Relaxed surfaces of Cu2HgSiTe2S2 (C2)

Miller indices refer to the conventional cell with roughly a = 12.4 Å, b = 5.9 Å, c = 5.9 Å, beta = 116.1°. A slab's termination, or an adsorbate's site, needn't be the most stable one. Unless it was free, the lattice is the bulk crystal's, which may come from another functional.

A (100) slab (6 Cu, 3 Hg, 6 S, 3 Si and 6 Te atoms), relaxed in r2SCAN+rVV10:
24
Lattice="5.7985 0 0 0 5.7606 0 0 0 30.7532" pbc="T T F"
Te 4.576 2.132 8.142
Cu 0.294 0.251 8.294
S 1.571 4.335 8.577
Hg 2.969 0.567 9.799
Si 0.229 3.325 9.889
S 1.267 2.006 11.266
Te 4.484 4.608 11.432
Cu 5.693 0.792 12.637
Cu 2.784 3.055 12.613
Te 1.603 5.027 13.821
S 4.181 1.837 13.983
Si 3.088 0.589 15.377
Hg 5.707 3.469 15.377
S 4.181 5.1 16.77
Te 1.603 1.911 16.933
Cu 5.693 0.385 18.116
Cu 2.784 3.883 18.141
Te 4.484 2.329 19.321
S 1.267 4.931 19.488
Si 0.229 3.613 20.865
Hg 2.969 0.61 20.954
S 1.571 2.602 22.176
Cu 0.294 0.926 22.459
Te 4.576 4.806 22.611

A (001) slab (12 Cu, 6 Hg, 12 S, 6 Si and 12 Te atoms), relaxed in r2SCAN+rVV10 with the first 22 atoms held:
48
Lattice="5.7985 0 0 0 12.2449 0 0 0 29.7925" pbc="T T F"
Te 4.572 0.436 11.586
Te 1.673 6.558 11.586
Hg 2.89 2.525 12.307
Hg 5.789 8.648 12.307
Te 4.572 4.615 13.029
Te 1.673 10.738 13.029
Cu 5.767 0.239 13.879
Cu 2.868 6.362 13.879
S 1.362 1.995 14.386
S 4.261 8.117 14.386
Si 0.266 3.788 14.896
Si 3.165 9.911 14.896
S 1.362 5.581 15.406
S 4.261 11.704 15.406
Cu 2.868 1.215 15.913
Cu 5.767 7.337 15.913
Te 4.572 2.961 16.764
Te 1.673 9.084 16.764
Hg 2.89 5.051 17.485
Hg 5.789 11.173 17.485
Te 1.673 1.018 18.206
Te 4.572 7.141 18.206
Te 4.51 1.67 7.739
Te 2.072 8.603 7.674
Hg 3.601 11.161 7.87
S 4.276 5.589 9.027
Cu 3.242 3.559 9.067
Cu 0.249 9.72 9.072
S 1.3 11.711 9.286
Si 3.179 7.33 9.648
Si 0.229 1.275 9.711
S 1.302 3.085 10.169
S 4.294 9.12 10.308
Cu 5.686 4.865 10.66
Cu 2.892 10.931 10.743
Cu 5.792 2.768 19.049
Cu 2.787 8.834 19.133
S 1.395 4.579 19.485
S 4.201 10.614 19.624
Si 3.129 0.178 20.081
Si 0.28 6.369 20.144
S 4.199 1.988 20.506
Cu 3.148 3.979 20.72
Cu 0.342 10.14 20.725
S 1.377 8.11 20.766
Hg 0.702 2.538 21.922
Te 4.971 5.096 22.119
Te 1.61 12.029 22.054

A (101) slab (12 Cu, 6 Hg, 12 S, 6 Si and 12 Te atoms), relaxed in r2SCAN+rVV10:
48
Lattice="5.7985 0 0 0 15.6516 0 0 0 24.8147" pbc="T T F"
Te 1.81 11.757 6.903
Te 1.666 0.524 7.229
S 1.421 7.718 7.166
S 1.318 4.191 7.363
Cu 0.706 9.704 7.771
Si 0.535 6.019 7.925
Hg 0.33 13.763 7.896
Cu 0.226 2.403 8.147
Cu 2.665 4.016 9.199
Te 4.578 10.464 9.234
Si 3.044 0.391 9.303
S 4.148 2.256 9.315
Cu 2.636 12.324 9.287
Te 4.392 5.975 9.435
Hg 2.836 8.383 9.437
S 4.119 14.155 9.482
Cu 5.708 13.934 11.136
S 1.313 12.086 11.196
Si 0.159 10.263 11.343
Te 1.621 0.205 11.406
Hg 5.669 2.341 11.47
Te 1.541 4.603 11.459
S 1.214 8.363 11.483
Cu 5.636 6.541 11.663
Cu 2.736 8.162 13.152
S 4.114 6.339 13.332
Hg 2.77 12.361 13.345
Te 4.44 10.099 13.355
Te 4.521 14.497 13.409
Si 3.058 4.439 13.472
S 4.212 2.617 13.619
Cu 2.808 0.768 13.679
S 1.22 0.547 15.333
Hg 5.735 6.319 15.378
Te 1.493 8.727 15.38
Cu 5.535 2.378 15.528
S 1.248 12.446 15.5
Si 0.145 14.312 15.512
Te 1.678 4.238 15.581
Cu 5.564 10.687 15.616
Cu 3.125 12.299 16.668
Hg 3.229 0.939 16.919
Si 3.434 8.683 16.89
Cu 3.606 4.998 17.044
S 4.217 10.511 17.451
S 4.32 6.984 17.648
Te 4.565 14.179 17.586
Te 4.709 2.945 17.912

A (100) slab (8 Cu, 4 Hg, 8 S, 4 Si and 8 Te atoms), relaxed in r2SCAN+rVV10 with the first 10 atoms held:
32
Lattice="5.7985 0 0 0 5.7606 0 0 0 36.2559" pbc="T T F"
Si 3.165 0.589 15.377
Hg 5.789 3.469 15.377
S 4.261 5.104 16.765
Te 1.673 1.904 16.939
Cu 5.767 0.374 18.135
Cu 2.868 3.879 18.12
Te 4.572 2.349 19.317
S 1.362 4.91 19.491
Hg 2.89 0.785 20.879
Si 0.266 3.665 20.879
Te 4.649 2.119 8.143
Cu 0.386 0.251 8.304
S 1.644 4.32 8.573
Hg 3.033 0.562 9.799
Si 0.299 3.318 9.887
S 1.341 2.007 11.268
Te 4.558 4.609 11.429
Cu 5.767 0.791 12.637
Cu 2.86 3.056 12.611
Te 1.681 5.026 13.819
S 4.257 1.84 13.984
S 1.357 2.414 22.272
Te 4.58 4.988 22.437
Cu 5.759 1.197 23.644
Cu 2.868 3.462 23.618
Te 1.659 5.405 24.827
S 4.24 2.247 24.988
Si 3.198 0.936 26.369
Hg 0.133 3.691 26.456
S 4.543 5.694 27.683
Cu 3.285 4.002 27.952
Te 1.75 2.135 28.113
